Relaxed surfaces of Ga3O3N (R-3m)

Miller indices refer to the conventional cell with roughly a = 5.8 Å, c = 14.5 Å. A slab's termination, or an adsorbate's site, needn't be the most stable one. Unless it was free, the lattice is the bulk crystal's, which may come from another functional.

A (10-10) slab (42 Ga, 14 N and 42 O atoms), relaxed in r2SCAN:
98
Lattice="5.841 0 0 0 14.5556 0 0 0 25.814" pbc="T T F"
O 1.439 12.772 6.75
O 4.464 12.774 6.749
N 0.033 0.967 7.33
Ga 0.032 13.606 7.432
Ga 2.952 12.665 7.607
N 0.033 7.98 7.862
O 2.952 0.806 8.041
O 2.953 8.401 8.136
Ga 1.405 1.698 8.218
Ga 4.501 1.697 8.218
Ga 0.033 9.793 8.162
O 1.57 3.538 8.48
O 4.335 3.538 8.481
Ga 1.513 7.305 8.768
Ga 4.394 7.305 8.769
O 1.488 10.69 8.798
O 4.419 10.69 8.796
Ga 0.032 4.058 9.339
Ga 2.953 4.387 9.458
N 2.953 6.22 9.505
Ga 2.954 9.675 9.48
N 2.953 12.895 9.517
O 0.032 13.24 9.565
O 0.032 5.885 9.651
Ga 2.952 0.114 9.898
O 1.428 1.152 10.227
O 4.476 1.152 10.228
Ga 1.45 11.969 10.297
Ga 4.458 11.969 10.295
O 1.521 8.401 10.512
O 4.384 8.402 10.511
Ga 0.032 14.492 11.054
N 0.032 3.554 11.18
O 2.953 3.683 11.202
O 2.953 10.782 11.157
Ga 2.952 7.34 11.338
N 0.033 11.076 11.304
Ga 0.033 9.187 11.395
Ga 0.032 5.461 11.499
Ga 1.491 2.404 11.855
Ga 4.415 2.404 11.856
O 1.445 13.391 11.948
O 4.461 13.39 11.949
O 1.604 6.084 12.234
O 4.301 6.085 12.234
O 0.032 1.216 12.624
N 2.953 1.432 12.715
Ga 2.953 4.852 12.907
Ga 2.953 10.166 12.926
Ga 0.03 12.13 12.907
Ga 2.953 14.094 12.888
N 2.953 8.272 13.099
O 0.032 8.488 13.19
O 1.604 3.619 13.58
O 4.301 3.619 13.58
O 1.445 10.869 13.866
O 4.461 10.869 13.865
Ga 1.491 7.3 13.959
Ga 4.415 7.3 13.958
Ga 0.032 4.243 14.315
Ga 0.033 0.517 14.419
Ga 2.952 2.364 14.476
N 0.033 13.183 14.51
O 2.953 6.02 14.612
N 0.032 6.15 14.634
O 2.953 13.477 14.657
Ga 0.032 9.767 14.76
O 1.521 1.302 15.302
O 4.384 1.302 15.303
Ga 1.45 12.291 15.517
Ga 4.458 12.291 15.519
O 1.428 8.551 15.587
O 4.476 8.552 15.586
Ga 2.952 9.59 15.916
O 0.032 3.819 16.163
O 0.032 11.019 16.249
Ga 2.954 0.028 16.334
N 2.953 3.483 16.31
N 2.953 11.364 16.297
Ga 2.953 5.317 16.356
Ga 0.032 5.646 16.475
Ga 1.513 2.399 17.046
Ga 4.394 2.399 17.045
O 1.488 13.57 17.016
O 4.419 13.569 17.018
O 1.57 6.165 17.334
O 4.335 6.166 17.333
Ga 1.405 8.006 17.596
Ga 4.501 8.007 17.596
O 2.953 1.303 17.678
Ga 0.033 14.466 17.652
O 2.952 8.897 17.773
N 0.033 1.724 17.952
Ga 2.952 11.595 18.207
Ga 0.032 10.653 18.382
N 0.033 8.737 18.484
O 1.439 11.488 19.064
O 4.464 11.485 19.066

A (10-10) slab (42 Ga, 14 N and 42 O atoms), relaxed in r2SCAN with the first 42 atoms held:
98
Lattice="5.841 0 0 0 14.5556 0 0 0 25.0065" pbc="T T F"
O 2.92 10.876 10.342
Ga 0 0 10.413
N 0 3.39 10.413
Ga 0 5.284 10.413
Ga 2.92 7.278 10.413
Ga 0 9.271 10.413
N 0 11.165 10.413
O 2.92 3.68 10.484
O 1.399 13.384 11.221
O 4.442 13.384 11.221
Ga 1.46 2.426 11.256
Ga 4.381 2.426 11.256
O 1.522 6.024 11.292
O 4.319 6.024 11.292
O 0 1.172 12.028
N 2.92 1.462 12.099
Ga 2.92 4.852 12.099
N 2.92 8.242 12.099
Ga 2.92 10.136 12.099
Ga 0 12.13 12.099
Ga 2.92 14.123 12.099
O 0 8.532 12.17
O 1.522 3.68 12.907
O 4.319 3.68 12.907
Ga 1.46 7.278 12.943
Ga 4.381 7.278 12.943
O 1.399 10.876 12.978
O 4.442 10.876 12.978
O 2.92 6.024 13.715
Ga 0 0.433 13.786
Ga 2.92 2.426 13.786
Ga 0 4.419 13.786
N 0 6.314 13.786
Ga 0 9.704 13.786
N 0 13.094 13.786
O 2.92 13.384 13.857
O 1.399 8.532 14.593
O 4.442 8.532 14.593
Ga 1.46 12.13 14.629
Ga 4.381 12.13 14.629
O 1.522 1.172 14.664
O 4.319 1.172 14.664
O 4.561 13.544 6.169
N 0.014 8.108 6.926
Ga 3.56 12.446 7.124
N 1.122 1.123 7.23
O 2.911 8.554 7.225
Ga 0.065 9.904 7.266
Ga 5.579 14.486 7.35
Ga 0.06 4.835 7.427
O 4.348 10.861 7.704
O 4.533 3.706 7.77
O 1.492 10.895 7.834
O 1.485 3.807 7.852
Ga 1.506 7.425 7.885
Ga 4.353 7.465 7.874
Ga 2.544 0.508 8.408
Ga 0.218 2.372 8.551
N 2.961 6.307 8.612
Ga 3.03 4.407 8.707
O 0.015 6.147 8.73
Ga 2.894 9.767 8.662
N 2.858 13.126 8.695
O 4.408 1.034 8.78
O 5.775 13.325 8.889
O 1.515 8.548 9.542
O 4.328 8.59 9.518
Ga 1.39 12.135 9.485
Ga 4.305 12.173 9.745
O 1.364 1.171 9.787
Ga 2.921 9.314 15.3
O 0.002 10.861 15.361
N 2.923 11.148 15.398
N 2.898 3.442 15.491
O 5.798 3.711 15.453
Ga 0.005 7.294 15.508
Ga 2.897 0.021 15.583
Ga 2.922 5.309 15.566
O 1.544 13.343 16.262
O 4.314 13.358 16.26
Ga 4.464 2.405 16.389
O 1.413 6.18 16.393
O 4.453 6.141 16.451
Ga 0.008 14.15 16.808
Ga 1.725 2.516 16.91
O 3.064 1.226 17.039
N 0.147 1.404 17.048
O 2.93 8.651 16.998
Ga 5.821 4.719 17.071
N 0.008 8.334 17.347
Ga 0.008 10.353 17.311
Ga 2.928 11.498 17.285
O 4.468 3.697 17.793
Ga 1.67 7.542 17.829
Ga 4.19 7.566 17.858
O 1.39 3.977 17.96
O 1.427 11.079 18.119
O 4.425 11.068 18.12

A (10-10) slab (42 Ga, 14 N and 42 O atoms), relaxed in r2SCAN with the first 42 atoms held:
98
Lattice="5.841 0 0 0 14.5556 0 0 0 25.0065" pbc="T T F"
O 2.92 10.876 10.342
Ga 0 0 10.413
N 0 3.39 10.413
Ga 0 5.284 10.413
Ga 2.92 7.278 10.413
Ga 0 9.271 10.413
N 0 11.165 10.413
O 2.92 3.68 10.484
O 1.399 13.384 11.221
O 4.442 13.384 11.221
Ga 1.46 2.426 11.256
Ga 4.381 2.426 11.256
O 1.522 6.024 11.292
O 4.319 6.024 11.292
O 0 1.172 12.028
N 2.92 1.462 12.099
Ga 2.92 4.852 12.099
N 2.92 8.242 12.099
Ga 2.92 10.136 12.099
Ga 0 12.13 12.099
Ga 2.92 14.123 12.099
O 0 8.532 12.17
O 1.522 3.68 12.907
O 4.319 3.68 12.907
Ga 1.46 7.278 12.943
Ga 4.381 7.278 12.943
O 1.399 10.876 12.978
O 4.442 10.876 12.978
O 2.92 6.024 13.715
Ga 0 0.433 13.786
Ga 2.92 2.426 13.786
Ga 0 4.419 13.786
N 0 6.314 13.786
Ga 0 9.704 13.786
N 0 13.094 13.786
O 2.92 13.384 13.857
O 1.399 8.532 14.593
O 4.442 8.532 14.593
Ga 1.46 12.13 14.629
Ga 4.381 12.13 14.629
O 1.522 1.172 14.664
O 4.319 1.172 14.664
O 4.888 13.44 6.104
N 0.018 8.092 6.944
Ga 0.255 14.275 7.142
O 2.912 8.507 7.237
Ga 3.806 12.535 7.168
N 1.38 1.106 7.251
Ga 0.05 4.805 7.297
Ga 0.073 9.872 7.287
O 4.363 10.851 7.71
O 4.558 3.613 7.82
O 1.453 3.759 7.906
Ga 1.496 7.358 7.889
Ga 4.366 7.403 7.88
O 1.482 10.874 7.883
Ga 2.712 0.555 8.599
Ga 0.202 2.381 8.614
N 2.963 6.272 8.63
Ga 2.895 9.738 8.634
Ga 3.031 4.36 8.687
O 0.007 6.102 8.722
N 2.935 13.135 8.686
O 5.827 13.333 8.833
O 4.444 1.143 9.333
O 4.324 8.582 9.536
Ga 1.406 12.12 9.453
O 1.517 8.532 9.564
O 1.384 1.167 9.807
Ga 4.306 12.146 9.769
Ga 2.931 9.321 15.31
O 0.336 3.668 15.373
O 0.046 10.844 15.389
N 2.959 11.135 15.391
N 3.161 3.668 15.488
Ga 2.959 5.534 15.532
Ga 0.032 7.341 15.519
Ga 2.609 14.498 15.531
O 4.053 13.392 16.225
O 1.41 13.189 16.32
O 4.568 6.092 16.542
O 1.449 6.175 16.499
Ga 4.48 1.604 16.562
O 3.941 3.407 16.574
Ga 0.115 4.664 16.835
O 3.018 8.549 16.942
O 2.771 1.076 17.099
Ga 3.1 11.822 17.175
Ga 5.649 13.518 17.249
Ga 0.285 10.436 17.308
N 0.071 8.426 17.411
Ga 1.263 1.969 17.559
N 5.699 0.792 17.667
Ga 1.744 7.612 17.933
O 4.926 11.786 17.895
Ga 4.26 7.588 17.962
O 0.878 3.647 18.108
O 1.812 10.989 18.126

A (01-12) slab (36 Ga, 12 N and 36 O atoms), relaxed in r2SCAN with the first 30 atoms held:
84
Lattice="5.9087 0 0 0 11.682 0 0 0 26.401" pbc="T T F"
Ga 4.726 2.92 11.124
Ga 4.726 8.761 11.124
N 2.919 0 11.921
N 2.919 5.841 11.921
O 0.175 0 11.981
O 0.175 5.841 11.981
Ga 1.646 1.46 12.063
O 3.116 2.92 12.145
Ga 1.646 4.381 12.063
Ga 1.646 7.301 12.063
O 3.116 8.761 12.145
Ga 1.646 10.222 12.063
N 0.373 2.92 12.205
N 0.373 8.761 12.205
Ga 4.474 0 13.002
Ga 4.474 5.841 13.002
O 1.733 1.522 14.134
O 4.58 1.522 14.145
Ga 0.202 2.92 14.14
Ga 3.156 2.92 14.14
O 1.733 4.319 14.134
O 4.58 4.319 14.145
O 1.733 7.363 14.134
O 4.58 7.363 14.145
Ga 0.202 8.761 14.14
Ga 3.156 8.761 14.14
O 1.733 10.16 14.134
O 4.58 10.16 14.145
Ga 1.839 0 15.277
Ga 1.839 5.841 15.277
N 5.656 8.727 7.638
O 2.613 9.251 7.625
Ga 1.833 10.952 7.62
N 5.782 2.91 7.689
N 3.455 0.049 7.946
O 3.101 2.967 7.925
Ga 4.676 7.218 7.916
Ga 4.461 1.64 7.956
Ga 4.543 4.32 7.964
N 3.386 5.876 7.991
Ga 4.549 10.15 7.984
O 0.171 11.543 7.951
O 0.002 5.788 8.087
Ga 1.442 2.969 8.72
Ga 1.283 8.589 8.757
O 1.589 1.374 9.939
Ga 3.073 5.832 9.947
O 1.551 10.295 9.911
Ga 0.159 0.016 9.984
Ga 3.143 0.057 10.016
O 4.64 1.383 9.985
O 1.566 4.445 9.984
O 4.589 4.42 10.022
Ga 0.12 5.791 9.993
O 1.561 7.218 9.969
O 4.612 7.262 10.014
O 4.601 10.299 9.988
N 0.056 2.92 16.137
N 0.032 8.762 16.128
O 3.197 2.92 16.193
Ga 4.671 7.29 16.165
O 3.192 8.762 16.163
Ga 4.671 10.231 16.169
Ga 4.662 1.489 16.314
Ga 4.663 4.353 16.311
O 0.235 5.877 16.257
N 3.405 5.856 16.28
O 0.235 11.646 16.257
N 3.405 11.667 16.28
Ga 1.595 2.921 17.304
Ga 1.6 8.761 17.252
Ga 0.328 0.028 18.204
Ga 3.162 0.041 18.17
Ga 0.327 5.812 18.204
Ga 3.163 5.8 18.169
O 4.73 1.144 18.322
O 4.731 4.696 18.321
O 1.731 1.327 18.354
O 1.731 4.514 18.353
O 1.71 7.175 18.374
O 4.689 7.222 18.414
O 1.71 10.347 18.375
O 4.688 10.3 18.411
Ga 4.627 8.761 19.4

A (11-20) slab (24 Ga, 8 N and 24 O atoms), relaxed in r2SCAN:
56
Lattice="5.9087 0 0 0.1347 8.3074 0 0 0 25.745" pbc="T T F"
O 2.622 3.33 7.125
O 0.708 0.113 7.262
Ga 1.93 1.636 7.389
O 3.428 0.657 7.617
Ga 5.088 0.879 8.202
O 2.952 6.104 8.426
Ga 1.381 7.081 8.432
N 0.428 2.301 8.523
N 5.839 5.908 8.484
Ga 2.923 4.274 8.585
Ga 0.071 4.127 8.787
Ga 4.433 6.432 9.59
O 4.357 3.868 9.772
O 4.82 8.275 9.949
O 1.638 4.073 10.035
O 1.63 8.268 10.044
Ga 1.407 2.051 10.164
N 3.42 6.311 11.287
N 2.829 1.841 11.407
Ga 4.365 2.908 11.406
Ga 0.241 8.176 11.413
Ga 3.186 8.237 11.378
O 0.069 1.923 11.513
Ga 1.853 5.264 11.502
O 0.289 6.247 11.511
Ga 4.7 6.082 12.721
O 4.726 8.22 12.77
O 4.554 4.091 12.878
O 1.667 8.245 12.867
Ga 1.679 1.929 13.024
O 1.705 4.067 12.975
Ga 4.74 1.11 14.243
O 3.176 2.093 14.234
O 3.091 6.077 14.232
Ga 3.128 4.022 14.332
N 5.85 5.995 14.338
Ga 1.478 7.062 14.339
Ga 0.164 4.083 14.367
N 0.398 2.158 14.458
Ga 4.428 6.204 15.581
O 4.517 4.114 15.701
O 4.66 8.226 15.71
O 1.798 4.121 15.796
O 1.47 8.021 15.973
Ga 1.411 2.279 16.155
Ga 3.093 8.281 16.958
Ga 5.81 0.12 17.16
N 3.45 6.455 17.222
N 2.818 1.754 17.261
O 5.839 1.951 17.319
Ga 4.268 2.927 17.313
Ga 2.201 5.033 17.543
O 0.541 4.81 18.128
Ga 4.952 5.789 18.356
O 3.729 4.267 18.483
O 5.643 7.484 18.62

A (02-21) slab (30 Ga, 10 N and 30 O atoms), relaxed in r2SCAN with the first 26 atoms held:
70
Lattice="5.841 0 0 -2.9205 9.8491 0 0 0 25.819" pbc="T T F"
Ga 2.92 1.813 10.708
Ga -1.46 6.737 10.708
Ga 1.46 6.737 10.708
Ga 0 3.777 11.049
O 2.92 5.37 11.254
O 1.522 0.427 11.359
O 4.319 0.427 11.359
N 0 5.643 11.373
Ga 0 8.983 11.954
N 2.92 2.474 12.534
O -1.399 7.69 12.549
O 1.399 7.69 12.549
O 0 2.748 12.654
Ga 2.92 4.34 12.858
Ga 1.46 1.38 13.2
Ga 4.381 1.38 13.2
Ga 0 6.304 13.2
Ga 2.92 8.268 13.541
O 2.92 0.012 13.746
N 0 0.285 13.865
O -1.399 4.918 13.851
O 1.399 4.918 13.851
Ga 0 3.626 14.446
O 1.399 2.333 15.041
O 4.442 2.333 15.041
N 0 6.966 15.026
Ga 2.92 9.775 7.117
N 0 3.267 7.477
O -1.564 8.473 7.52
O 1.564 8.473 7.52
O 2.92 3.571 7.812
Ga 0 4.983 8.095
Ga 1.481 2.352 8.227
Ga 4.36 2.352 8.227
Ga 2.92 7.311 8.282
Ga 0 9.058 8.472
N 2.92 1.102 8.734
O -1.546 5.846 8.741
O 1.546 5.846 8.741
O 0 0.884 8.806
Ga 2.92 4.501 9.441
O 1.511 3.196 10.068
O 4.33 3.196 10.068
N 2.92 7.843 10.092
O 0 8.09 10.129
Ga 2.92 9.714 10.414
O 2.92 7.232 15.162
Ga 0 8.841 15.342
Ga 0 0.964 15.717
Ga -1.455 5.881 15.792
Ga 1.455 5.881 15.792
Ga 2.92 2.853 16.015
O 0 4.531 16.22
O -1.515 9.459 16.3
O 1.515 9.459 16.3
N 2.92 4.719 16.362
Ga 2.92 8.108 17.049
O -1.499 6.884 17.539
O 1.499 6.884 17.539
N 0 1.736 17.581
O 2.92 1.81 17.556
Ga 0 3.616 18.005
Ga 1.485 0.562 18.116
Ga 4.356 0.562 18.116
Ga 0 7.653 18.243
Ga 2.92 4.66 18.276
O 2.92 9.213 18.598
N 0 9.382 18.873
O 1.378 4.232 18.997
O 4.463 4.232 18.997

A (01-12) slab (36 Ga, 12 N and 36 O atoms), relaxed in r2SCAN:
84
Lattice="5.9087 0 0 0 11.682 0 0 0 26.4124" pbc="T T F"
O 1.617 1.621 6.917
O 1.618 4.208 6.911
O 4.535 1.639 7.018
O 4.537 4.191 7.011
Ga 0.11 2.915 7.109
Ga 3.102 2.916 7.057
Ga 1.73 0.409 8.276
Ga 1.736 5.428 8.263
N 5.714 8.763 8.812
Ga 4.613 1.441 8.98
Ga 4.619 4.402 8.972
O 0.143 0.03 9.126
O 3.067 2.92 9.062
N 5.889 2.919 9.051
O 0.152 5.808 9.114
N 3.314 5.86 9.129
Ga 4.416 7.438 9.108
O 3.002 8.764 9.055
Ga 4.417 10.089 9.113
N 3.309 11.663 9.143
Ga 1.353 8.756 9.898
Ga 1.502 2.925 10.119
O 4.617 1.365 11.127
O 4.622 4.481 11.118
Ga 3.107 5.848 11.137
Ga 0.142 5.856 11.127
O 1.546 7.227 11.116
O 4.602 7.23 11.118
O 1.539 10.294 11.119
O 4.598 10.289 11.127
Ga 0.131 11.667 11.136
O 1.598 1.357 11.159
O 1.604 4.487 11.158
Ga 3.109 11.676 11.15
Ga 4.724 2.927 12.234
Ga 4.712 8.755 12.267
O 0.181 5.845 13.133
N 2.931 5.855 13.082
O 0.169 11.677 13.14
N 2.914 11.668 13.099
Ga 1.646 1.46 13.206
Ga 1.656 4.401 13.243
Ga 1.646 7.301 13.206
Ga 1.635 10.201 13.169
N 0.377 2.934 13.313
O 3.122 2.925 13.272
N 0.36 8.747 13.33
O 3.11 8.757 13.28
Ga 4.488 5.847 14.145
Ga 4.475 11.675 14.178
O 1.693 1.563 15.253
O 4.583 1.555 15.285
Ga 0.182 2.926 15.262
Ga 3.16 2.936 15.277
O 1.752 4.308 15.293
O 4.602 4.313 15.285
O 1.745 7.376 15.297
O 4.597 7.372 15.295
Ga 3.149 8.747 15.286
Ga 0.184 8.755 15.275
O 1.687 10.116 15.254
O 4.578 10.122 15.295
Ga 1.789 11.677 16.293
Ga 1.938 5.847 16.515
O 3.148 2.89 17.286
N 5.89 2.939 17.269
Ga 4.782 4.514 17.299
Ga 4.784 7.164 17.304
N 5.885 8.742 17.283
O 3.139 8.795 17.299
O 0.224 0 17.35
N 3.311 0.002 17.361
Ga 4.587 1.48 17.433
O 0.289 5.839 17.357
Ga 4.581 10.201 17.44
N 3.485 5.839 17.6
Ga 1.561 2.511 18.136
Ga 1.555 9.175 18.149
Ga 3.181 0.006 19.304
Ga 0.189 0.005 19.355
O 4.665 1.281 19.395
O 4.663 10.412 19.401
O 1.674 1.299 19.495
O 1.673 10.394 19.502
